Relaxed structures: Fm-3m ZrC(100) on Cmc21 WP2(010)

3 cells of ZrC(100) on 2 of WP2(010), with [011] along [100]; the film is strained by −0.4% and −4.7% in the plane and +1.0% along its normal. The learned potential PET-MAD placed the film on the substrate, for up to three pairs of terminations. DFT then relaxed up to 6 Å on each side of the interface, with the rest of the substrate held and the rest of the film rigid, and the same atoms of each slab alone.

The interface (15 C, 24 P, 12 W and 15 Zr atoms), relaxed in r2SCAN+rVV10:
66
Lattice="3.1716 0 0 0 9.9445 0 0 0 40.32" pbc="T T F"
P 1.59 3.789 6.669
P 1.59 8.761 6.669
P 1.59 0.565 8.037
P 1.59 5.537 8.037
W 0.004 2.5 8.077
W 0.004 7.472 8.077
P 1.59 3.082 9.812
P 1.59 8.055 9.812
W 0.003 -0.001 9.974
W 0.003 4.971 9.974
P 1.588 1.459 11.21
P 1.588 6.431 11.21
P 0 3.981 12.302
P 0 8.953 12.302
W 1.586 2.482 13.5
W 1.586 7.455 13.5
P 0 0.583 13.765
P 0 5.555 13.765
P 0 3.069 15.315
P 0 8.041 15.315
W 1.586 4.968 15.58
W 1.586 9.941 15.58
P 0 1.495 16.778
P 0 6.467 16.778
P 1.584 3.948 17.847
P 1.584 8.925 17.884
W 3.17 2.462 19.079
P 1.584 5.584 19.242
W 3.17 7.466 19.152
P 1.584 0.568 19.327
P 1.584 3.059 20.919
W 3.169 4.877 20.949
P 1.584 8.012 21.041
W 3.169 9.925 21.09
P 1.583 1.448 22.298
P 1.583 5.886 22.457
C 1.583 2.182 23.986
Zr 3.169 3.897 24.165
C 1.583 5.555 24.226
Zr 3.169 0.487 24.335
Zr 3.169 7.294 24.318
C 1.583 8.849 24.349
C 3.168 3.865 26.468
C 3.168 0.579 26.59
Zr 1.583 2.218 26.617
Zr 1.583 5.533 26.581
C 3.168 7.187 26.58
Zr 1.583 8.85 26.665
Zr 3.169 0.564 28.97
C 1.583 2.222 28.97
Zr 3.169 3.879 28.97
C 1.583 5.537 28.97
Zr 3.169 7.194 28.97
C 1.583 8.851 28.97
Zr 1.581 2.222 31.309
Zr 1.581 5.537 31.309
Zr 1.581 8.852 31.309
C 3.165 0.563 31.353
C 3.165 3.878 31.353
C 3.165 7.192 31.353
Zr 3.166 0.563 33.633
Zr 3.166 3.878 33.633
Zr 3.166 7.193 33.633
C 1.581 2.219 33.717
C 1.581 5.534 33.717
C 1.581 8.849 33.717

The slab of Cmc21 WP2(010) alone (24 P and 12 W atoms), relaxed in r2SCAN+rVV10:
36
Lattice="3.1716 0 0 0 9.9445 0 0 0 28.8" pbc="T T F"
P 1.59 3.789 6.529
P 1.59 8.761 6.529
P 1.59 0.565 7.897
W 0.004 2.5 7.938
P 1.59 5.537 7.897
W 0.004 7.472 7.938
P 1.59 3.082 9.672
P 1.59 8.055 9.672
W 0.003 -0.001 9.835
W 0.003 4.971 9.835
P 1.588 1.459 11.071
P 1.588 6.431 11.071
P 0 3.981 12.163
P 0 8.953 12.163
W 1.586 2.482 13.361
W 1.586 7.455 13.361
P 0 0.583 13.626
P 0 5.555 13.626
P 0 3.069 15.176
P 0 8.041 15.176
W 1.586 4.968 15.441
W 1.586 9.941 15.441
P 0 1.495 16.639
P 0 6.467 16.639
P 1.584 3.945 17.723
P 1.584 8.918 17.723
W 3.169 2.467 18.961
W 3.169 7.439 18.961
P 1.584 0.566 19.153
P 1.584 5.538 19.153
P 1.584 3.046 20.821
P 1.584 8.018 20.821
W 3.169 0.028 20.918
W 3.169 5 20.918
P 1.583 1.363 22.28
P 1.583 6.336 22.28

The strained slab of Fm-3m ZrC(100) alone (15 C and 15 Zr atoms), relaxed in r2SCAN+rVV10:
30
Lattice="3.1716 0 0 0 9.9445 0 0 0 23.04" pbc="T T F"
Zr 3.168 0.611 6.838
C 1.583 2.267 6.789
Zr 3.168 3.925 6.838
C 1.583 5.582 6.789
Zr 3.168 7.24 6.838
C 1.583 8.897 6.789
C 3.168 0.61 9.128
C 3.168 3.925 9.128
C 3.168 7.24 9.127
Zr 1.583 2.268 9.152
Zr 1.583 5.583 9.152
Zr 1.583 8.897 9.152
Zr 3.168 0.611 11.52
C 1.583 2.268 11.52
Zr 3.168 3.925 11.52
C 1.583 5.583 11.52
Zr 3.168 7.24 11.52
C 1.583 8.898 11.52
C 3.165 0.609 13.903
Zr 1.581 2.268 13.859
C 3.165 3.924 13.903
Zr 1.581 5.583 13.859
C 3.165 7.239 13.903
Zr 1.581 8.898 13.859
Zr 3.166 0.609 16.183
Zr 3.166 3.924 16.183
Zr 3.166 7.239 16.183
C 1.581 2.265 16.267
C 1.581 5.58 16.267
C 1.581 8.895 16.267
